Relaxed structures from a DFT study of the aqueous cleavage of the Si-O bond of Si(OH)2-O in the ring Si(OH)2O(SiH2O)3 (a cluster model of SiO2) by H3PO4; 3 further explicit waters

They can include metastable forms and fragments. Learned potentials proposed many of the starting structures.

The reactants' complex (17 H, 13 O, 1 P and 4 Si atoms, singlet), relaxed in B3LYP-D4 in a continuum of water:
35
pbc="F F F"
O -0.937 -1.951 3.025
Si -0.481 -0.731 2.051
O -0.226 -1.211 0.505
O -1.613 0.429 1.968
Si -2.074 1.856 1.296
O -0.75 2.689 0.822
Si 0.687 3.383 1.193
O 1.571 2.384 2.137
Si 2.106 0.948 2.697
O 0.884 -0.147 2.695
O 1.431 -0.266 -3.188
P 1.049 0.965 -2.282
O 1.333 0.558 -0.782
O -0.502 1.204 -2.418
O 1.826 2.16 -2.661
O 0.907 -3.35 -0.395
O 0.007 -2.446 -2.843
O -1.884 -0.888 -1.642
H -1.743 -2.45 2.824
H 0.219 -2.091 0.265
H -2.81 2.613 2.327
H -2.9 1.592 0.105
H 1.404 3.659 -0.062
H 0.438 4.619 1.965
H 3.196 0.452 1.834
H 2.546 1.127 4.092
H -2.845 -0.854 -1.516
H 0.736 -0.13 -0.378
H -1.101 0.438 -2.144
H 0.629 -3.205 -1.331
H 0.497 -4.188 -0.131
H -0.172 -2.964 -3.643
H 0.901 -1.118 -3.065
H -1.481 -1.034 -0.755
H -0.852 -2.05 -2.565

The products' complex (17 H, 13 O, 1 P and 4 Si atoms, singlet), relaxed in B3LYP-D4 in a continuum of water:
35
pbc="F F F"
O 1.507 0.443 -2.423
Si 1.022 0.973 -0.976
O 2.045 2.116 -0.414
O -0.5 1.501 -1.019
Si -1.961 1.983 -0.454
O -2.925 0.686 -0.223
Si -3.202 -0.924 -0.318
O -2.171 -1.608 -1.386
Si -1.532 -1.762 -2.888
O 0.11 -1.813 -2.794
O 0.323 -2.314 1.317
P 0.693 -0.891 1.469
O 1.927 -0.706 2.422
O 1.149 -0.267 0.095
O -0.491 -0.023 1.995
O 0.997 -3.548 -1.028
O 0.161 2.19 3.104
O 2.755 1.794 2.262
H 1.059 -0.393 -2.72
H -0.256 0.869 2.454
H -1.795 2.694 0.826
H -2.569 2.845 -1.485
H -4.593 -1.108 -0.779
H -2.977 -1.548 0.997
H -2.059 -3.014 -3.472
H -1.861 -0.582 -3.713
H 1.955 -3.689 -1.026
H 2.679 2.024 1.309
H 0.513 -2.484 -2.159
H 0.791 -3.131 -0.155
H 2.334 0.218 2.415
H 0.05 2.162 4.067
H 1.134 2.204 2.95
H 2.062 3.001 -0.809
H 3.625 2.101 2.56

An intermediate (17 H, 13 O, 1 P and 4 Si atoms, singlet), relaxed in B3LYP-D4 in a continuum of water:
35
pbc="F F F"
O 0.529 -0.386 -2.598
Si -0.164 -0.224 -1.083
O -1.252 -1.318 -0.431
O -1.411 0.82 -1.631
Si -3.026 0.936 -1.691
O -3.612 1.394 -0.215
Si -3.158 2.161 1.156
O -1.521 2.069 1.328
Si -0.109 2.353 0.534
O 0.499 0.933 -0.048
O 2.614 -2.434 1.339
P 2.532 -1.446 0.158
O 2.848 0.005 0.679
O 3.653 -1.902 -0.808
O 1.178 -1.424 -0.515
O -1.282 -0.85 2.419
O 1.026 -2.009 3.235
O 3.074 -1.16 -3.159
H 0.065 0.122 -3.28
H -0.86 -2.175 -0.207
H -3.68 -0.343 -2.04
H -3.377 1.989 -2.668
H -3.555 3.583 1.076
H -3.765 1.481 2.313
H 0.88 2.831 1.518
H -0.329 3.332 -0.546
H 1.956 -2.246 2.14
H 2.053 0.586 0.507
H 3.495 -1.597 -1.793
H -1.392 -1.003 1.458
H -1.244 0.117 2.502
H 0.193 -1.554 2.93
H 1.424 -1.416 3.892
H 2.142 -0.844 -3.025
H 3.576 -0.38 -3.445

An intermediate (17 H, 13 O, 1 P and 4 Si atoms, singlet), relaxed in B3LYP-D4 in a continuum of water:
35
pbc="F F F"
O -0.409 2.266 1.503
Si -0.056 0.871 0.698
O -1.184 0.024 -0.142
O 1.308 0.073 1.155
Si 1.909 -1.436 1.302
O 0.968 -2.499 0.478
Si -0.525 -3.15 0.306
O -1.538 -2.544 1.446
Si -2.152 -1.211 2.165
O -0.99 -0.01 2.261
O 1.768 -0.053 -2.119
P 1.884 1.44 -1.599
O 1.659 2.4 -2.834
O 3.22 1.672 -1.011
O 0.658 1.692 -0.678
O -0.752 2.179 -3.969
O 0.136 0.435 4.538
O -0.78 -0.314 -2.825
H -0.07 3.061 1.065
H -1.092 -0.048 -1.121
H 3.26 -1.475 0.715
H 1.928 -1.81 2.733
H -0.433 -4.604 0.539
H -1.027 -2.854 -1.048
H -3.339 -0.72 1.453
H -2.461 -1.561 3.566
H -0.759 2.297 -4.933
H 0.757 2.353 -3.266
H 0.854 -0.291 -2.453
H -1.416 2.802 -3.63
H -0.914 0.505 -3.357
H 0.327 1.38 4.656
H 1.005 0.001 4.555
H -0.556 0.177 3.163
H -1.188 -1.046 -3.312

A reactant or product on its own (11 H, 10 O, 1 P and 4 Si atoms, singlet), relaxed in B3LYP-D4 in a continuum of water:
26
pbc="F F F"
O 1.073 -3.031 2.301
P 0.64 -1.762 1.698
O -0.045 -0.832 2.756
O -0.334 -1.896 0.452
O 1.812 -0.935 1.059
Si 2.279 0.063 -0.164
O 3.888 0.008 -0.325
O 1.714 1.526 0.309
O 1.662 -0.418 -1.563
Si 0.422 -0.775 -2.578
O -0.93 0.012 -2.11
Si -2.422 -0.034 -1.435
O -2.427 0.742 0.001
Si -1.984 1.935 1.026
O -0.559 1.554 1.778
H -0.298 0.089 2.432
H -1.128 -2.439 0.6
H 4.463 0.292 0.402
H 1.872 2.312 -0.237
H 0.805 -0.283 -3.913
H 0.198 -2.233 -2.564
H -2.825 -1.436 -1.204
H -3.349 0.66 -2.35
H -2.995 2.024 2.093
H -1.814 3.197 0.275
H 0.28 1.662 1.262
